Relaxed structures from a DFT study of CoCp2 adsorbed on α-cristobalite SiO2(101) with 4.9 Si-CH3 per nm²

They can include metastable forms and reference structures, such as a clean host or a free molecule. Learned potentials proposed many of the starting structures, and made any amorphous part.

A slab (C18CoH42O56Si32, net moment 1 μB), relaxed in r2SCAN+rVV10 with the first 40 atoms held:
149
Lattice="12.8567 0 0 -2.0524 12.6918 0 0 0 30" pbc="T T F"
H 7.08 2.814 5
H 3.353 5.987 5
H -0.375 9.16 5
H 8.755 12.333 5
H 1.73 0.184 5.474
H 10.859 3.357 5.474
H 7.132 6.53 5.474
H 3.405 9.703 5.474
O 5.86 1.102 6.332
O 2.133 4.275 6.332
O 11.262 7.448 6.332
O 7.535 10.621 6.332
Si 6.589 2.542 6.355
Si 2.862 5.715 6.355
Si -0.866 8.888 6.355
Si 8.264 12.061 6.355
Si 2.254 0.294 6.843
O 9.267 0.518 6.773
Si 11.383 3.467 6.843
O 5.539 3.691 6.773
Si 7.656 6.64 6.843
O 1.812 6.864 6.773
Si 3.929 9.813 6.843
O 10.941 10.037 6.773
O 0 2.816 6.898
O 9.129 5.989 6.898
O 5.402 9.162 6.898
O 1.675 12.335 6.898
Si 5.232 0.017 7.345
O 2.383 1.84 7.29
Si 1.505 3.19 7.345
O 11.512 5.013 7.29
Si 10.634 6.363 7.345
O 7.785 8.186 7.29
Si 6.907 9.536 7.345
O 4.058 11.358 7.29
O 7.806 2.577 7.414
O 4.078 5.75 7.414
O 0.351 8.923 7.414
O 9.48 12.096 7.414
Si 9.103 1.72 7.841
Si 5.375 4.893 7.843
Si 1.65 8.065 7.844
Si 10.777 11.239 7.841
O 10.408 2.673 7.866
O 6.682 5.843 7.865
O 2.952 9.02 7.865
O -0.774 12.191 7.865
O 5.282 0.623 8.842
O 1.544 3.808 8.842
O 10.669 6.978 8.841
O 6.947 10.174 8.833
O 8.892 1.123 9.322
O 5.155 4.308 9.328
O 1.455 7.462 9.328
O 10.562 10.642 9.321
Si 4.734 0.352 10.333
Si 1.008 3.53 10.338
Si 10.134 6.704 10.337
O 5.67 8.431 10.29
Si 6.404 9.87 10.322
O 0.259 2.101 10.354
O 9.392 5.272 10.371
O 1.918 11.623 10.366
O 3.703 1.528 10.729
O 10.998 0.595 10.838
Si 9.53 1.268 10.797
O 7.264 3.768 10.825
Si 5.8 4.451 10.802
O -0.026 4.69 10.775
Si 2.09 7.616 10.806
O 9.095 7.863 10.764
O -0.191 10.104 10.833
Si -1.653 10.787 10.794
O 5.359 11.014 10.78
O 3.557 6.948 10.874
O 9.674 2.817 11.245
O 2.228 9.169 11.234
O -1.498 12.338 11.234
Si 12.491 0.982 11.348
O 5.956 5.996 11.255
Si 5.061 7.354 11.348
O 5.94 0.38 11.413
O 2.221 3.559 11.414
Si 8.752 4.152 11.355
O 11.354 6.75 11.4
O 7.613 9.902 11.399
Si 1.298 10.495 11.354
O 8.559 0.501 11.83
Si 3.539 2.701 11.838
O 4.834 3.681 11.843
O 1.11 6.858 11.844
Si 8.93 9.061 11.849
O 10.228 10.035 11.837
Si -0.197 5.896 11.851
Si 5.205 12.225 11.856
C 5.094 8.062 13.05
C 12.442 1.579 13.094
C 8.656 4.731 13.106
C 1.224 11.049 13.113
H 11.598 2.259 13.228
H 7.819 5.424 13.216
H 5.894 8.795 13.16
H 4.149 8.569 13.257
H 0.363 11.702 13.265
H 0.495 2.118 13.364
H 2.782 5.184 13.405
H 9.559 5.246 13.434
H 2.117 11.594 13.423
C 3.353 2.008 13.532
H 2.582 1.238 13.565
H 11.647 4.528 13.632
C -0.42 5.278 13.572
C 8.753 8.43 13.569
C 5.029 11.631 13.59
H 7.927 7.727 13.672
H 4.244 10.884 13.702
H 12.317 0.745 13.788
H 4.294 1.552 13.85
H 8.483 3.885 13.774
H 5.222 7.294 13.812
H 1.107 10.184 13.77
H 9.672 7.921 13.87
H 5.966 11.185 13.928
H 0.501 4.832 13.953
H -0.686 6.104 14.237
H 3.092 2.787 14.251
C 3.195 5.598 14.312
H 8.585 9.255 14.265
H 4.802 12.471 14.251
H 4.972 4.32 14.717
H 1.738 7.204 14.828
C 4.34 5.146 15.008
C 2.643 6.667 15.072
H 0.878 2.953 15.533
C 4.568 6.021 16.132
C 3.534 6.975 16.155
Co 2.735 5.026 16.311
C 1.323 3.436 16.388
H 3.192 2.272 16.729
H -0.035 5.168 16.757
H 5.375 5.933 16.843
H 3.391 7.747 16.894
C 2.545 3.089 17.012
C 0.852 4.615 17.029
C 2.761 3.978 18.124
C 1.705 4.905 18.149
H 3.606 3.952 18.794
H 1.591 5.732 18.832

A slab (C18CoH42O56Si32, net moment 1 μB), relaxed in r2SCAN+rVV10 with the first 40 atoms held:
149
Lattice="12.8567 0 0 -2.0524 12.6918 0 0 0 30" pbc="T T F"
H 7.08 2.814 5
H 3.353 5.987 5
H -0.375 9.16 5
H 8.755 12.333 5
H 1.73 0.184 5.474
H 10.859 3.357 5.474
H 7.132 6.53 5.474
H 3.405 9.703 5.474
O 5.86 1.102 6.332
O 2.133 4.275 6.332
O 11.262 7.448 6.332
O 7.535 10.621 6.332
Si 6.589 2.542 6.355
Si 2.862 5.715 6.355
Si -0.866 8.888 6.355
Si 8.264 12.061 6.355
Si 2.254 0.294 6.843
O 9.267 0.518 6.773
Si 11.383 3.467 6.843
O 5.539 3.691 6.773
Si 7.656 6.64 6.843
O 1.812 6.864 6.773
Si 3.929 9.813 6.843
O 10.941 10.037 6.773
O 0 2.816 6.898
O 9.129 5.989 6.898
O 5.402 9.162 6.898
O 1.675 12.335 6.898
Si 5.232 0.017 7.345
O 2.383 1.84 7.29
Si 1.505 3.19 7.345
O 11.512 5.013 7.29
Si 10.634 6.363 7.345
O 7.785 8.186 7.29
Si 6.907 9.536 7.345
O 4.058 11.358 7.29
O 7.806 2.577 7.414
O 4.078 5.75 7.414
O 0.351 8.923 7.414
O 9.48 12.096 7.414
Si 9.103 1.72 7.841
Si 5.375 4.893 7.843
Si 1.65 8.065 7.845
Si 10.777 11.239 7.841
O 10.408 2.673 7.866
O 6.682 5.843 7.865
O 2.952 9.02 7.865
O -0.774 12.191 7.865
O 5.281 0.623 8.842
O 1.544 3.807 8.842
O 10.667 6.978 8.84
O 6.948 10.173 8.833
O 8.892 1.124 9.323
O 5.156 4.307 9.328
O 1.456 7.463 9.329
O 10.561 10.641 9.321
Si 4.732 0.357 10.334
Si 1.006 3.535 10.338
Si 10.13 6.709 10.337
O 5.661 8.438 10.291
Si 6.401 9.874 10.321
O 0.252 2.108 10.357
O 9.385 5.278 10.374
O 1.912 11.631 10.372
O 3.704 1.537 10.726
O 10.995 0.597 10.842
Si 9.529 1.272 10.798
O 7.261 3.77 10.83
Si 5.799 4.456 10.802
O -0.026 4.699 10.768
Si 2.088 7.62 10.808
O 9.094 7.87 10.76
O -0.194 10.105 10.835
Si -1.655 10.79 10.794
O 5.359 11.024 10.775
O 3.553 6.95 10.881
O 9.673 2.822 11.243
O 5.957 6.002 11.249
O 2.227 9.174 11.233
O -1.497 12.342 11.228
Si 12.49 0.984 11.349
Si 5.059 7.358 11.349
O 5.937 0.385 11.415
O 2.216 3.562 11.416
Si 8.749 4.156 11.357
O 11.349 6.754 11.4
O 7.608 9.904 11.402
Si 1.295 10.499 11.356
O 8.555 0.51 11.832
Si 3.538 2.708 11.838
O 4.829 3.692 11.844
Si -0.2 5.9 11.85
O 1.105 6.866 11.846
Si 8.928 9.066 11.848
O 10.223 10.044 11.837
Si 5.203 12.23 11.855
C 12.445 1.574 13.098
C 8.657 4.731 13.109
C 5.098 8.064 13.051
C 1.218 11.049 13.116
H 11.597 2.246 13.241
H 7.816 5.418 13.224
H 5.904 8.791 13.16
H 4.157 8.578 13.259
H 0.361 11.709 13.265
H 0.495 2.12 13.364
H 2.781 5.177 13.4
H 9.558 5.251 13.435
H 2.114 11.586 13.431
C 3.356 2.014 13.532
H 2.583 1.247 13.57
H 11.645 4.52 13.619
C -0.426 5.274 13.567
C 8.755 8.431 13.568
C 5.027 11.631 13.587
H 7.933 7.723 13.67
H 4.241 10.885 13.697
H 12.332 0.736 13.789
H 4.298 1.556 13.845
H 8.491 3.882 13.777
H 5.223 7.296 13.814
H 1.092 10.183 13.77
H 9.677 7.927 13.867
H 5.964 11.183 13.924
H 0.496 4.833 13.951
H -0.7 6.095 14.235
H 3.101 2.795 14.252
C 3.179 5.612 14.303
H 8.583 9.254 14.265
H 4.802 12.47 14.251
H 4.964 4.346 14.749
H 1.717 7.218 14.769
C 4.329 5.174 15.028
C 2.621 6.687 15.027
H 0.872 2.974 15.539
C 4.565 6.081 16.113
C 3.488 6.987 16.14
Co 2.722 5.056 16.306
C 1.31 3.468 16.391
H 3.197 2.319 16.734
H -0.066 5.177 16.761
H 5.368 6.017 16.83
H 3.325 7.766 16.869
C 2.549 3.134 17.019
C 0.825 4.629 17.029
C 2.747 4.002 18.142
C 1.708 4.95 18.124
H 3.589 3.983 18.816
H 1.591 5.784 18.799

A slab (C18CoH42O56Si32, net moment 1 μB), relaxed in r2SCAN+rVV10 with the first 40 atoms held:
149
Lattice="12.8567 0 0 -2.0524 12.6918 0 0 0 30" pbc="T T F"
H 7.08 2.814 5
H 3.353 5.987 5
H -0.375 9.16 5
H 8.755 12.333 5
H 1.73 0.184 5.474
H 10.859 3.357 5.474
H 7.132 6.53 5.474
H 3.405 9.703 5.474
O 5.86 1.102 6.332
O 2.133 4.275 6.332
O 11.262 7.448 6.332
O 7.535 10.621 6.332
Si 6.589 2.542 6.355
Si 2.862 5.715 6.355
Si -0.866 8.888 6.355
Si 8.264 12.061 6.355
Si 2.254 0.294 6.843
O 9.267 0.518 6.773
Si 11.383 3.467 6.843
O 5.539 3.691 6.773
Si 7.656 6.64 6.843
O 1.812 6.864 6.773
Si 3.929 9.813 6.843
O 10.941 10.037 6.773
O 0 2.816 6.898
O 9.129 5.989 6.898
O 5.402 9.162 6.898
O 1.675 12.335 6.898
Si 5.232 0.017 7.345
O 2.383 1.84 7.29
Si 1.505 3.19 7.345
O 11.512 5.013 7.29
Si 10.634 6.363 7.345
O 7.785 8.186 7.29
Si 6.907 9.536 7.345
O 4.058 11.358 7.29
O 7.806 2.577 7.414
O 4.078 5.75 7.414
O 0.351 8.923 7.414
O 9.48 12.096 7.414
Si 9.103 1.72 7.84
Si 5.375 4.892 7.842
Si 1.648 8.066 7.841
Si 10.778 11.239 7.841
O 10.408 2.672 7.866
O 6.68 5.845 7.865
O 2.954 9.018 7.865
O -0.774 12.191 7.865
O 5.28 0.63 8.842
O 1.548 3.807 8.841
O 10.678 6.989 8.838
O 6.948 10.148 8.843
O 8.89 1.124 9.322
O 5.165 4.294 9.324
O 1.437 7.466 9.322
O 10.566 10.643 9.322
Si 4.743 0.365 10.339
Si 1.018 3.536 10.34
O 9.39 5.279 10.332
Si 10.141 6.708 10.333
Si 6.416 9.882 10.343
O 0.27 2.107 10.368
O 5.658 8.458 10.376
O 1.941 11.63 10.372
O 11.007 0.595 10.82
Si 9.546 1.278 10.787
O 3.709 1.533 10.751
O 7.279 3.764 10.827
Si 5.814 4.443 10.794
O -0.018 4.699 10.765
O 3.547 6.935 10.828
Si 2.085 7.618 10.792
O 9.105 7.866 10.77
O -0.176 10.113 10.82
Si -1.64 10.792 10.792
O 5.388 11.054 10.764
O 9.698 2.829 11.225
O 5.964 5.995 11.229
O 2.241 9.17 11.224
O -1.489 12.342 11.232
Si 8.772 4.162 11.334
Si 1.312 10.499 11.35
O 5.956 0.403 11.415
Si 12.496 0.982 11.352
O 2.234 3.577 11.409
O 11.35 6.733 11.41
Si 5.035 7.324 11.355
O 7.63 9.913 11.415
O 8.574 0.533 11.841
Si 3.545 2.72 11.85
O 4.851 3.686 11.846
O 1.11 6.873 11.839
O 10.249 10.036 11.837
Si -0.185 5.895 11.852
Si 8.948 9.067 11.855
Si 5.223 12.249 11.851
C 12.401 1.562 13.099
C 8.707 4.765 13.074
C 4.956 7.888 13.11
C 1.229 11.06 13.105
H 11.577 2.271 13.201
H 7.863 5.451 13.185
H 4.129 8.591 13.233
H 0.421 11.784 13.224
H 0.453 2.065 13.432
H 9.611 5.3 13.369
H 5.869 8.389 13.434
H 2.153 11.534 13.441
H 2.497 1.393 13.643
C 3.362 2.05 13.553
H 11.703 4.511 13.646
C -0.361 5.254 13.569
C 8.779 8.442 13.579
C 5.064 11.617 13.572
H 7.973 7.716 13.684
H 4.252 10.898 13.683
H 12.202 0.73 13.778
H 4.249 1.467 13.81
H 8.559 3.935 13.768
H 4.777 7.039 13.774
H 1.02 10.213 13.763
H 0.571 4.782 13.887
H 9.709 7.959 13.887
H 5.994 11.119 13.86
H 9.272 1.234 14.207
H 6.345 2.811 14.233
H 3.27 2.849 14.29
H -0.581 6.066 14.266
H 8.588 9.269 14.268
H 4.899 12.442 14.27
C 9.393 1.398 15.27
C 6.383 2.875 15.312
H 10.354 3.425 15.371
H 7.231 4.918 15.66
C 9.985 2.548 15.88
H 5.485 0.917 15.96
C 6.823 4.005 16.063
H 6.558 12.179 16.149
C 5.905 1.875 16.226
C 9.062 0.455 16.297
Co 7.968 2.262 16.472
C 9.88 2.38 17.276
C 6.761 3.645 17.427
C 9.313 1.079 17.534
C 6.168 2.335 17.529
H 10.179 3.093 18.028
H 7.078 4.253 18.261
H 5.981 1.799 18.446
H 9.116 0.664 18.511

A slab (C18CoH42O56Si32, net moment 1 μB), relaxed in r2SCAN+rVV10 with the first 40 atoms held:
149
Lattice="12.8567 0 0 -2.0524 12.6918 0 0 0 30" pbc="T T F"
H 7.08 2.814 5
H 3.353 5.987 5
H -0.375 9.16 5
H 8.755 12.333 5
H 1.73 0.184 5.474
H 10.859 3.357 5.474
H 7.132 6.53 5.474
H 3.405 9.703 5.474
O 5.86 1.102 6.332
O 2.133 4.275 6.332
O 11.262 7.448 6.332
O 7.535 10.621 6.332
Si 6.589 2.542 6.355
Si 2.862 5.715 6.355
Si -0.866 8.888 6.355
Si 8.264 12.061 6.355
Si 2.254 0.294 6.843
O 9.267 0.518 6.773
Si 11.383 3.467 6.843
O 5.539 3.691 6.773
Si 7.656 6.64 6.843
O 1.812 6.864 6.773
Si 3.929 9.813 6.843
O 10.941 10.037 6.773
O 0 2.816 6.898
O 9.129 5.989 6.898
O 5.402 9.162 6.898
O 1.675 12.335 6.898
Si 5.232 0.017 7.345
O 2.383 1.84 7.29
Si 1.505 3.19 7.345
O 11.512 5.013 7.29
Si 10.634 6.363 7.345
O 7.785 8.186 7.29
Si 6.907 9.536 7.345
O 4.058 11.358 7.29
O 7.806 2.577 7.414
O 4.078 5.75 7.414
O 0.351 8.923 7.414
O 9.48 12.096 7.414
Si 9.103 1.719 7.841
Si 5.376 4.893 7.841
Si 1.648 8.066 7.84
Si 10.777 11.238 7.843
O 10.408 2.672 7.865
O 6.681 5.846 7.865
O 2.954 9.018 7.865
O -0.774 12.191 7.865
O 5.275 0.639 8.839
O 1.548 3.8 8.843
O 10.682 6.975 8.842
O 6.948 10.155 8.84
O 8.891 1.12 9.322
O 5.164 4.297 9.323
O 1.434 7.468 9.32
O 10.567 10.639 9.324
Si 4.738 0.362 10.335
Si 1.014 3.534 10.342
Si 10.145 6.71 10.34
Si 6.419 9.882 10.339
O 1.933 11.626 10.34
O 0.257 2.11 10.377
O 9.396 5.282 10.372
O 5.673 8.452 10.365
O 11.001 0.588 10.826
Si 9.539 1.271 10.792
O 3.703 1.522 10.769
O 7.278 3.767 10.823
Si 5.814 4.446 10.793
O -0.016 4.707 10.756
O 3.552 6.939 10.817
Si 2.09 7.622 10.786
O 9.11 7.876 10.751
O -0.177 10.107 10.829
Si -1.642 10.786 10.795
O 5.381 11.042 10.766
O 9.695 2.822 11.226
O 5.965 5.996 11.234
O 2.244 9.173 11.222
O -1.492 12.338 11.23
Si 1.316 10.505 11.337
O 5.947 0.387 11.412
Si 12.489 0.976 11.355
O 2.226 3.568 11.415
Si 8.767 4.152 11.351
O 11.357 6.746 11.417
Si 5.04 7.329 11.35
O 7.636 9.924 11.406
O 8.565 0.524 11.839
O 4.845 3.691 11.838
Si -0.179 5.899 11.848
O 1.119 6.876 11.839
Si 8.944 9.064 11.849
O 10.252 10.028 11.846
Si 3.544 2.722 11.855
Si 5.217 12.239 11.853
C 12.408 1.538 13.111
C 8.687 4.715 13.106
C 4.943 7.915 13.095
C 1.252 11.094 13.082
H 11.583 2.244 13.233
H 7.878 5.439 13.226
H 4.111 8.616 13.194
H 0.403 11.771 13.204
H 0.465 2.034 13.438
H 9.611 5.191 13.438
H 5.846 8.43 13.424
H 2.152 11.633 13.38
C 8.75 8.393 13.55
C 3.375 2.093 13.578
C -0.33 5.253 13.564
H 7.878 7.745 13.634
C 5.042 11.602 13.571
H 2.573 1.361 13.677
H 11.705 4.547 13.678
H 4.248 10.859 13.651
H 12.223 0.688 13.772
H 8.482 3.869 13.766
H 0.596 4.737 13.833
H 4.754 7.084 13.779
H 9.628 7.8 13.812
H 1.113 10.254 13.768
H 4.307 1.615 13.886
H 5.974 11.13 13.888
H 1.862 7.468 14.207
H -1.075 9.005 14.197
H 3.177 2.916 14.268
H -0.47 6.072 14.274
H 8.661 9.191 14.289
H 4.824 12.415 14.267
C 1.969 7.628 15.271
C -1.059 9.059 15.277
H 2.892 9.672 15.389
H -0.253 11.113 15.658
H 10.919 7.082 15.893
C 2.533 8.788 15.893
C -0.652 10.19 16.046
H 1.211 5.702 16.136
C 11.319 8.043 16.173
C 1.643 6.677 16.291
Co 0.515 8.463 16.458
C 2.416 8.613 17.286
C -0.733 9.817 17.405
C 1.867 7.303 17.533
C -1.304 8.496 17.484
H 2.693 9.33 18.044
H -0.442 10.423 18.25
H 11.358 7.948 18.393
H 1.667 6.881 18.506

A slab (C18CoH42O56Si32, net moment 1 μB), relaxed in r2SCAN+rVV10 with the first 40 atoms held:
149
Lattice="12.8567 0 0 -2.0524 12.6918 0 0 0 30" pbc="T T F"
H 7.08 2.814 5
H 3.353 5.987 5
H -0.375 9.16 5
H 8.755 12.333 5
H 1.73 0.184 5.474
H 10.859 3.357 5.474
H 7.132 6.53 5.474
H 3.405 9.703 5.474
O 5.86 1.102 6.332
O 2.133 4.275 6.332
O 11.262 7.448 6.332
O 7.535 10.621 6.332
Si 6.589 2.542 6.355
Si 2.862 5.715 6.355
Si -0.866 8.888 6.355
Si 8.264 12.061 6.355
Si 2.254 0.294 6.843
O 9.267 0.518 6.773
Si 11.383 3.467 6.843
O 5.539 3.691 6.773
Si 7.656 6.64 6.843
O 1.812 6.864 6.773
Si 3.929 9.813 6.843
O 10.941 10.037 6.773
O 0 2.816 6.898
O 9.129 5.989 6.898
O 5.402 9.162 6.898
O 1.675 12.335 6.898
Si 5.232 0.017 7.345
O 2.383 1.84 7.29
Si 1.505 3.19 7.345
O 11.512 5.013 7.29
Si 10.634 6.363 7.345
O 7.785 8.186 7.29
Si 6.907 9.536 7.345
O 4.058 11.358 7.29
O 7.806 2.577 7.414
O 4.078 5.75 7.414
O 0.351 8.923 7.414
O 9.48 12.096 7.414
Si 9.103 1.72 7.841
Si 5.376 4.893 7.841
Si 1.648 8.066 7.843
Si 10.777 11.238 7.841
O 10.408 2.672 7.866
O 6.68 5.846 7.865
O 2.955 9.017 7.865
O -0.775 12.191 7.866
O 5.277 0.657 8.833
O 1.553 3.795 8.843
O 10.679 6.976 8.842
O 6.948 10.146 8.845
O 8.887 1.12 9.321
O 5.164 4.294 9.321
O 1.432 7.485 9.331
O 10.566 10.631 9.319
Si 4.739 0.342 10.32
Si 1.012 3.529 10.338
Si 10.153 6.7 10.343
Si 6.428 9.865 10.346
O 1.964 11.588 10.272
O 0.245 2.11 10.375
O 9.403 5.271 10.368
O 5.689 8.431 10.376
O -0.011 4.707 10.742
O 10.997 0.578 10.822
Si 9.535 1.263 10.792
O 3.685 1.471 10.793
O 7.282 3.762 10.818
Si 5.813 4.428 10.792
O 3.546 6.946 10.82
Si 2.078 7.618 10.804
O 9.115 7.863 10.766
O -0.17 10.111 10.821
Si -1.636 10.785 10.785
O 5.384 11.017 10.78
O 9.693 2.812 11.234
O -1.489 12.338 11.209
Si 12.485 0.97 11.348
O 5.948 5.974 11.252
O 2.226 9.164 11.273
Si 1.326 10.518 11.314
O 5.946 0.365 11.4
O 2.228 3.547 11.408
Si 8.77 4.147 11.351
O 11.364 6.738 11.416
Si 5.036 7.315 11.355
O 7.646 9.911 11.413
O 8.562 0.51 11.836
O 4.85 3.649 11.825
O 1.12 6.849 11.848
O 10.263 10.029 11.842
Si 3.539 2.695 11.858
Si -0.182 5.878 11.858
Si 8.959 9.059 11.854
Si 5.215 12.225 11.853
C 1.267 11.256 13
H 0.458 11.989 13.018
C 12.407 1.498 13.115
C 8.685 4.72 13.102
C 4.936 7.898 13.104
H 7.881 5.45 13.209
H 4.151 8.651 13.19
H 11.533 2.13 13.278
H 2.19 11.78 13.252
H 0.43 2.061 13.43
H 9.611 5.188 13.44
H 11.731 4.369 13.54
C -0.381 5.166 13.54
H 5.865 8.345 13.459
C 3.364 2.12 13.599
C 8.791 8.418 13.571
C 5.032 11.605 13.579
H 2.531 1.432 13.738
H 7.952 7.731 13.678
H 4.218 10.886 13.674
H 12.311 0.622 13.761
H 8.465 3.879 13.764
H 4.68 7.067 13.766
H 9.701 7.88 13.848
H 1.067 10.521 13.779
H 4.277 1.613 13.92
H 0.567 4.737 13.875
H 5.955 11.113 13.895
H -0.864 9.111 13.956
H 1.701 8.302 14.185
H 3.21 2.978 14.258
H -0.68 5.923 14.266
H 8.657 9.239 14.279
H 4.841 12.433 14.266
C -0.445 8.532 14.766
C 0.916 8.125 14.905
H 0.051 12.04 15.661
H 2.561 11.079 15.835
C -1.114 8.128 15.945
C 1.046 7.338 16.097
H 10.711 8.328 16.191
H 1.953 6.877 16.454
Co 0.471 9.328 16.513
C 0.45 11.452 16.471
C 1.771 10.92 16.555
C -0.197 7.365 16.756
C -0.268 10.943 17.576
H -0.426 6.916 17.709
C 1.906 10.209 17.793
H -1.315 11.105 17.783
H 2.796 9.709 18.142
C 0.641 10.193 18.407
H 0.382 9.692 19.327
